Relaxed structures: NaIn3P2Te2

Biaxial strain was applied to NaIn3P2Te2 in the (001) plane. Positive strain is tensile. Indices refer to the conventional cell of the ordered crystal (P-4m2). The atoms and the rest of the lattice relaxed, so that the only stress is the imposed one.

NaIn3P2Te2 (P-4m2), relaxed in r2SCAN+rVV10 (our DFT code):
{"group": "P-4m2", "cell": {"a": 4.293, "c": 13.428}, "sites": [["In", "1d", 0, 0, 0.5], ["In", "2f", 0.5, 0.5, 0.2885], ["Na", "1a", 0, 0, 0], ["P", "2g", 0, 0.5, 0.3943], ["Te", "2g", 0, 0.5, 0.842]]}

NaIn3P2Te2 (P-4m2), relaxed in HISS (our DFT code):
{"group": "P-4m2", "cell": {"a": 4.278, "c": 13.483}, "sites": [["In", "1d", 0, 0, 0.5], ["In", "2f", 0.5, 0.5, 0.2899], ["Na", "1a", 0, 0, 0], ["P", "2g", 0, 0.5, 0.395], ["Te", "2g", 0, 0.5, 0.8389]]}

NaIn3P2Te2 (P-4m2), relaxed in LDA (SIESTA):
{"group": "P-4m2", "cell": {"a": 4.265, "c": 13.287}, "sites": [["In", "1d", 0, 0, 0.5], ["In", "2f", 0.5, 0.5, 0.287], ["Na", "1a", 0, 0, 0], ["P", "2g", 0, 0.5, 0.3935], ["Te", "2g", 0, 0.5, 0.8446]]}

NaIn3P2Te2 (P-4m2), -1% biaxial strain in the (001) plane, relaxed in HSE06 (our DFT code):
{"group": "P-4m2", "cell": {"a": 4.267, "c": 13.631}, "sites": [["In", "1d", 0, 0, 0.5], ["In", "2f", 0.5, 0.5, 0.2887], ["Na", "1a", 0, 0, 0], ["P", "2g", 0, 0.5, 0.3944], ["Te", "2g", 0, 0.5, 0.8406]]}

NaIn3P2Te2 (P-4m2), -1% biaxial strain in the (001) plane, relaxed in PBEsol (our DFT code):
{"group": "P-4m2", "cell": {"a": 4.244, "c": 13.591}, "sites": [["In", "1d", 0, 0, 0.5], ["In", "2f", 0.5, 0.5, 0.2889], ["Na", "1a", 0, 0, 0], ["P", "2g", 0, 0.5, 0.3944], ["Te", "2g", 0, 0.5, 0.841]]}

NaIn3P2Te2 (P-4m2), -1% biaxial strain in the (001) plane, relaxed in r2SCAN (our DFT code):
{"group": "P-4m2", "cell": {"a": 4.273, "c": 13.617}, "sites": [["In", "1d", 0, 0, 0.5], ["In", "2f", 0.5, 0.5, 0.2885], ["Na", "1a", 0, 0, 0], ["P", "2g", 0, 0.5, 0.3943], ["Te", "2g", 0, 0.5, 0.8414]]}

NaIn3P2Te2 (P-4m2), -1% biaxial strain in the (001) plane, relaxed in r2SCAN+rVV10 (our DFT code):
{"group": "P-4m2", "cell": {"a": 4.25, "c": 13.564}, "sites": [["In", "1d", 0, 0, 0.5], ["In", "2f", 0.5, 0.5, 0.288], ["Na", "1a", 0, 0, 0], ["P", "2g", 0, 0.5, 0.3941], ["Te", "2g", 0, 0.5, 0.8423]]}

NaIn3P2Te2 (P-4m2), -1% biaxial strain in the (001) plane, relaxed in HISS (our DFT code):
{"group": "P-4m2", "cell": {"a": 4.235, "c": 13.61}, "sites": [["In", "1d", 0, 0, 0.5], ["In", "2f", 0.5, 0.5, 0.2895], ["Na", "1a", 0, 0, 0], ["P", "2g", 0, 0.5, 0.3947], ["Te", "2g", 0, 0.5, 0.8392]]}

NaIn3P2Te2 (P-4m2), -2% biaxial strain in the (001) plane, relaxed in HSE06 (our DFT code):
{"group": "P-4m2", "cell": {"a": 4.224, "c": 13.758}, "sites": [["In", "1d", 0, 0, 0.5], ["In", "2f", 0.5, 0.5, 0.2883], ["Na", "1a", 0, 0, 0], ["P", "2g", 0, 0.5, 0.3941], ["Te", "2g", 0, 0.5, 0.8409]]}

NaIn3P2Te2 (P-4m2), -2% biaxial strain in the (001) plane, relaxed in PBEsol (our DFT code):
{"group": "P-4m2", "cell": {"a": 4.201, "c": 13.722}, "sites": [["In", "1d", 0, 0, 0.5], ["In", "2f", 0.5, 0.5, 0.2884], ["Na", "1a", 0, 0, 0], ["P", "2g", 0, 0.5, 0.3942], ["Te", "2g", 0, 0.5, 0.8414]]}

NaIn3P2Te2 (P-4m2), -2% biaxial strain in the (001) plane, relaxed in r2SCAN (our DFT code):
{"group": "P-4m2", "cell": {"a": 4.23, "c": 13.747}, "sites": [["In", "1d", 0, 0, 0.5], ["In", "2f", 0.5, 0.5, 0.288], ["Na", "1a", 0, 0, 0], ["P", "2g", 0, 0.5, 0.394], ["Te", "2g", 0, 0.5, 0.8417]]}

NaIn3P2Te2 (P-4m2), -2% biaxial strain in the (001) plane, relaxed in r2SCAN+rVV10 (our DFT code):
{"group": "P-4m2", "cell": {"a": 4.207, "c": 13.697}, "sites": [["In", "1d", 0, 0, 0.5], ["In", "2f", 0.5, 0.5, 0.2876], ["Na", "1a", 0, 0, 0], ["P", "2g", 0, 0.5, 0.3938], ["Te", "2g", 0, 0.5, 0.8426]]}

NaIn3P2Te2 (P-4m2), -2% biaxial strain in the (001) plane, relaxed in HISS (our DFT code):
{"group": "P-4m2", "cell": {"a": 4.193, "c": 13.735}, "sites": [["In", "1d", 0, 0, 0.5], ["In", "2f", 0.5, 0.5, 0.289], ["Na", "1a", 0, 0, 0], ["P", "2g", 0, 0.5, 0.3945], ["Te", "2g", 0, 0.5, 0.8396]]}

NaIn3P2Te2 (P-4m2), -3% biaxial strain in the (001) plane, relaxed in HSE06 (our DFT code):
{"group": "P-4m2", "cell": {"a": 4.181, "c": 13.882}, "sites": [["In", "1d", 0, 0, 0.5], ["In", "2f", 0.5, 0.5, 0.2879], ["Na", "1a", 0, 0, 0], ["P", "2g", 0, 0.5, 0.3939], ["Te", "2g", 0, 0.5, 0.8413]]}

NaIn3P2Te2 (P-4m2), -3% biaxial strain in the (001) plane, relaxed in PBEsol (our DFT code):
{"group": "P-4m2", "cell": {"a": 4.158, "c": 13.851}, "sites": [["In", "1d", 0, 0, 0.5], ["In", "2f", 0.5, 0.5, 0.288], ["Na", "1a", 0, 0, 0], ["P", "2g", 0, 0.5, 0.3939], ["Te", "2g", 0, 0.5, 0.8417]]}

NaIn3P2Te2 (P-4m2), -3% biaxial strain in the (001) plane, relaxed in r2SCAN (our DFT code):
{"group": "P-4m2", "cell": {"a": 4.187, "c": 13.874}, "sites": [["In", "1d", 0, 0, 0.5], ["In", "2f", 0.5, 0.5, 0.2876], ["Na", "1a", 0, 0, 0], ["P", "2g", 0, 0.5, 0.3938], ["Te", "2g", 0, 0.5, 0.8421]]}

NaIn3P2Te2 (P-4m2), -3% biaxial strain in the (001) plane, relaxed in r2SCAN+rVV10 (our DFT code):
{"group": "P-4m2", "cell": {"a": 4.164, "c": 13.827}, "sites": [["In", "1d", 0, 0, 0.5], ["In", "2f", 0.5, 0.5, 0.2872], ["Na", "1a", 0, 0, 0], ["P", "2g", 0, 0.5, 0.3936], ["Te", "2g", 0, 0.5, 0.843]]}

NaIn3P2Te2 (P-4m2), -3% biaxial strain in the (001) plane, relaxed in HISS (our DFT code):
{"group": "P-4m2", "cell": {"a": 4.15, "c": 13.858}, "sites": [["In", "1d", 0, 0, 0.5], ["In", "2f", 0.5, 0.5, 0.2886], ["Na", "1a", 0, 0, 0], ["P", "2g", 0, 0.5, 0.3942], ["Te", "2g", 0, 0.5, 0.84]]}

NaIn3P2Te2 (P-4m2), -3% biaxial strain in the (001) plane, relaxed in LDA (SIESTA):
{"group": "P-4m2", "cell": {"a": 4.137, "c": 13.692}, "sites": [["In", "1d", 0, 0, 0.5], ["In", "2f", 0.5, 0.5, 0.2859], ["Na", "1a", 0, 0, 0], ["P", "2g", 0, 0.5, 0.3928], ["Te", "2g", 0, 0.5, 0.8452]]}

NaIn3P2Te2 (P-4m2), -3% biaxial strain in the (001) plane, other dimensions held, relaxed in HSE06 (our DFT code):
{"group": "P-4m2", "cell": {"a": 4.181, "c": 13.502}, "sites": [["In", "1d", 0, 0, 0.5], ["In", "2f", 0.5, 0.5, 0.2864], ["Na", "1a", 0, 0, 0], ["P", "2g", 0, 0.5, 0.3931], ["Te", "2g", 0, 0.5, 0.8445]]}

NaIn3P2Te2 (P-4m2), -3% biaxial strain in the (001) plane, other dimensions held, relaxed in PBEsol (our DFT code):
{"group": "P-4m2", "cell": {"a": 4.158, "c": 13.457}, "sites": [["In", "1d", 0, 0, 0.5], ["In", "2f", 0.5, 0.5, 0.2865], ["Na", "1a", 0, 0, 0], ["P", "2g", 0, 0.5, 0.3932], ["Te", "2g", 0, 0.5, 0.845]]}

NaIn3P2Te2 (P-4m2), -3% biaxial strain in the (001) plane, other dimensions held, relaxed in r2SCAN (our DFT code):
{"group": "P-4m2", "cell": {"a": 4.187, "c": 13.486}, "sites": [["In", "1d", 0, 0, 0.5], ["In", "2f", 0.5, 0.5, 0.2861], ["Na", "1a", 0, 0, 0], ["P", "2g", 0, 0.5, 0.393], ["Te", "2g", 0, 0.5, 0.8453]]}

NaIn3P2Te2 (P-4m2), -3% biaxial strain in the (001) plane, other dimensions held, relaxed in r2SCAN+rVV10 (our DFT code):
{"group": "P-4m2", "cell": {"a": 4.164, "c": 13.428}, "sites": [["In", "1d", 0, 0, 0.5], ["In", "2f", 0.5, 0.5, 0.2857], ["Na", "1a", 0, 0, 0], ["P", "2g", 0, 0.5, 0.3928], ["Te", "2g", 0, 0.5, 0.8462]]}

NaIn3P2Te2 (P-4m2), -3% biaxial strain in the (001) plane, other dimensions held, relaxed in HISS (our DFT code):
{"group": "P-4m2", "cell": {"a": 4.15, "c": 13.483}, "sites": [["In", "1d", 0, 0, 0.5], ["In", "2f", 0.5, 0.5, 0.287], ["Na", "1a", 0, 0, 0], ["P", "2g", 0, 0.5, 0.3934], ["Te", "2g", 0, 0.5, 0.8433]]}
